Relaxed point defects in BeZnGe2As4 (I-42m)

Each is one defect in a periodic cell, named by the atoms that it adds and removes. Nearby atoms may have rearranged, and its site needn't be the most stable one. Unless it was free, the lattice is the bulk crystal's, which may come from another functional.

One interstitial F atom (As24Be6FGe12Zn6, charge -1), loosely relaxed in r2SCAN:
49
Lattice="2.7687 -8.306 -5.4933 2.7687 8.306 -5.4933 8.306 -2.7687 5.4933" pbc="T T T"
Ge 5.574 -2.788 -8.243
Ge 5.511 2.721 -8.233
As 4.095 -4.103 -6.756
As 6.96 -1.399 -6.749
As 3.934 1.584 -6.718
Zn 5.428 0.075 -5.561
Zn 5.539 -5.556 -5.494
Be 8.267 -2.747 -5.532
Zn 11.066 -0.022 -5.498
Be 8.284 2.743 -5.536
As 9.612 -1.499 -4.251
As 6.967 1.433 -4.266
As 4.079 -7.019 -4.234
As 7.019 -4.107 -4.244
As 12.534 -4.08 -4.214
As 4.087 -1.485 -4.24
As 4.219 4.073 -4.179
Ge 5.539 -8.319 -2.759
Ge 8.322 -5.569 -2.772
Ge 5.56 -2.794 -2.788
Ge 8.291 -0.025 -2.835
Ge 11.107 -2.746 -2.746
Ge 2.776 -0.092 -2.722
Ge 5.588 2.734 -2.733
As 9.673 1.364 -1.432
As 9.748 -9.782 -1.27
As 6.854 -6.862 -1.284
As 4.237 -4.237 -1.317
As 9.78 -4.245 -1.306
As 1.287 -1.38 -1.26
As 6.854 -1.317 -1.305
As 4.225 1.287 -1.276
As 6.822 4.253 -1.276
Zn 8.283 -2.821 -0.06
Be 11.082 -5.565 -0.031
Zn 2.819 -2.786 -0.02
Be 5.535 -0.015 -0.022
Zn 8.275 2.801 -0.028
Be 11.061 5.512 -0.015
Be 10.703 0.338 0.373
As 9.785 -6.879 1.242
As 6.819 -4.241 1.227
As 9.741 -1.485 1.313
As 4.242 -1.32 1.263
As 6.839 1.284 1.256
F 9.804 1.252 1.272
Ge 8.298 -5.555 2.668
Ge 5.541 -2.786 2.733
Ge 8.324 -0.049 2.736

One interstitial F atom (As24Be6FGe12Zn6, charge +1), loosely relaxed in r2SCAN:
49
Lattice="2.7687 -8.306 -5.4933 2.7687 8.306 -5.4933 8.306 -2.7687 5.4933" pbc="T T T"
Ge 5.508 -2.815 -8.249
Ge 8.397 -0.151 -8.11
Ge 5.509 2.882 -8.047
As 4.038 -4.132 -6.758
As 6.947 -1.509 -6.723
As 4.063 1.431 -6.73
Zn 5.707 -5.396 -5.588
Be 8.341 -2.758 -5.509
Zn 5.531 -0.009 -5.469
Zn 11.08 -0.017 -5.491
Be 8.261 2.769 -5.497
Zn 5.418 5.594 -5.475
F 3.283 -7.175 -5.06
As 12.537 -4.09 -4.225
As 7.073 -4.012 -4.178
As 4.076 -1.48 -4.226
As 9.617 -1.446 -4.22
As 6.987 1.442 -4.211
As 4.047 4.052 -4.227
As 4.576 -6.577 -3.716
Ge 8.21 5.465 -2.873
Ge 8.345 -5.534 -2.754
Ge 11.08 -2.775 -2.771
Ge 2.743 -0.029 -2.776
Ge 5.514 2.747 -2.762
Ge 11.049 2.711 -2.811
Ge 5.542 -2.741 -2.73
Ge 8.302 -0.009 -2.744
As 9.564 -9.791 -1.441
As 1.248 -1.357 -1.363
As 6.848 -6.809 -1.254
As 9.78 -4.22 -1.263
As 6.853 -1.308 -1.255
As 4.204 1.28 -1.287
As 9.751 1.311 -1.285
As 6.826 4.204 -1.296
As 4.226 -4.108 -1.16
Be 10.886 5.463 -0.255
Be 11.077 -5.556 -0.009
Zn 8.305 -2.78 -0.009
Be 5.528 0.003 -0.022
Be 11.039 -0.01 -0.021
Zn 8.304 2.776 -0.018
As 6.841 -4.266 1.217
As 4.175 -1.311 1.209
As 9.796 -6.902 1.256
As 9.753 -1.329 1.259
As 6.841 1.313 1.25
Ge 8.261 -0.047 2.712

One interstitial F atom (As24Be6FGe12Zn6, atomic moments summing to 0.6 μB), loosely relaxed in r2SCAN:
49
Lattice="2.7687 -8.306 -5.4933 2.7687 8.306 -5.4933 8.306 -2.7687 5.4933" pbc="T T T"
Ge 5.496 -2.804 -8.25
Ge 8.387 -0.099 -8.115
Ge 5.49 2.86 -8.09
As 4.03 -4.129 -6.768
As 6.956 -1.506 -6.735
As 4.048 1.438 -6.73
Zn 5.649 -5.428 -5.576
Be 8.341 -2.756 -5.513
Zn 5.531 -0.009 -5.487
Zn 11.127 -0.043 -5.47
Be 8.28 2.762 -5.517
Zn 5.421 5.594 -5.476
F 3.408 -7.231 -5.133
As 12.541 -4.072 -4.236
As 7.069 -4.015 -4.199
As 4.074 -1.478 -4.231
As 9.623 -1.452 -4.224
As 6.99 1.447 -4.228
As 4.036 4.054 -4.229
As 4.71 -6.409 -3.523
Ge 8.195 5.477 -2.879
Ge 11.074 -2.779 -2.765
Ge 2.735 -0.036 -2.774
Ge 8.294 -0.014 -2.753
Ge 5.501 2.738 -2.767
Ge 11.036 2.71 -2.83
Ge 8.321 -5.544 -2.744
Ge 5.53 -2.759 -2.735
As 9.574 -9.814 -1.44
As 1.242 -1.383 -1.38
As 9.772 -4.227 -1.272
As 6.837 -1.308 -1.265
As 4.189 1.282 -1.286
As 9.741 1.309 -1.293
As 6.818 4.199 -1.302
As 6.91 -6.848 -1.195
As 4.209 -4.121 -1.163
Be 11.065 -5.56 -0.009
Zn 8.294 -2.783 -0.016
Be 5.509 -0.004 -0.019
Be 11.024 -0.013 -0.02
Zn 8.301 2.776 -0.011
As 6.822 -4.26 1.218
As 4.153 -1.302 1.227
As 6.827 1.312 1.25
As 9.783 -6.895 1.27
As 9.739 -1.331 1.262
Ge 8.246 -0.048 2.715
Be 8.171 -2.809 5.236
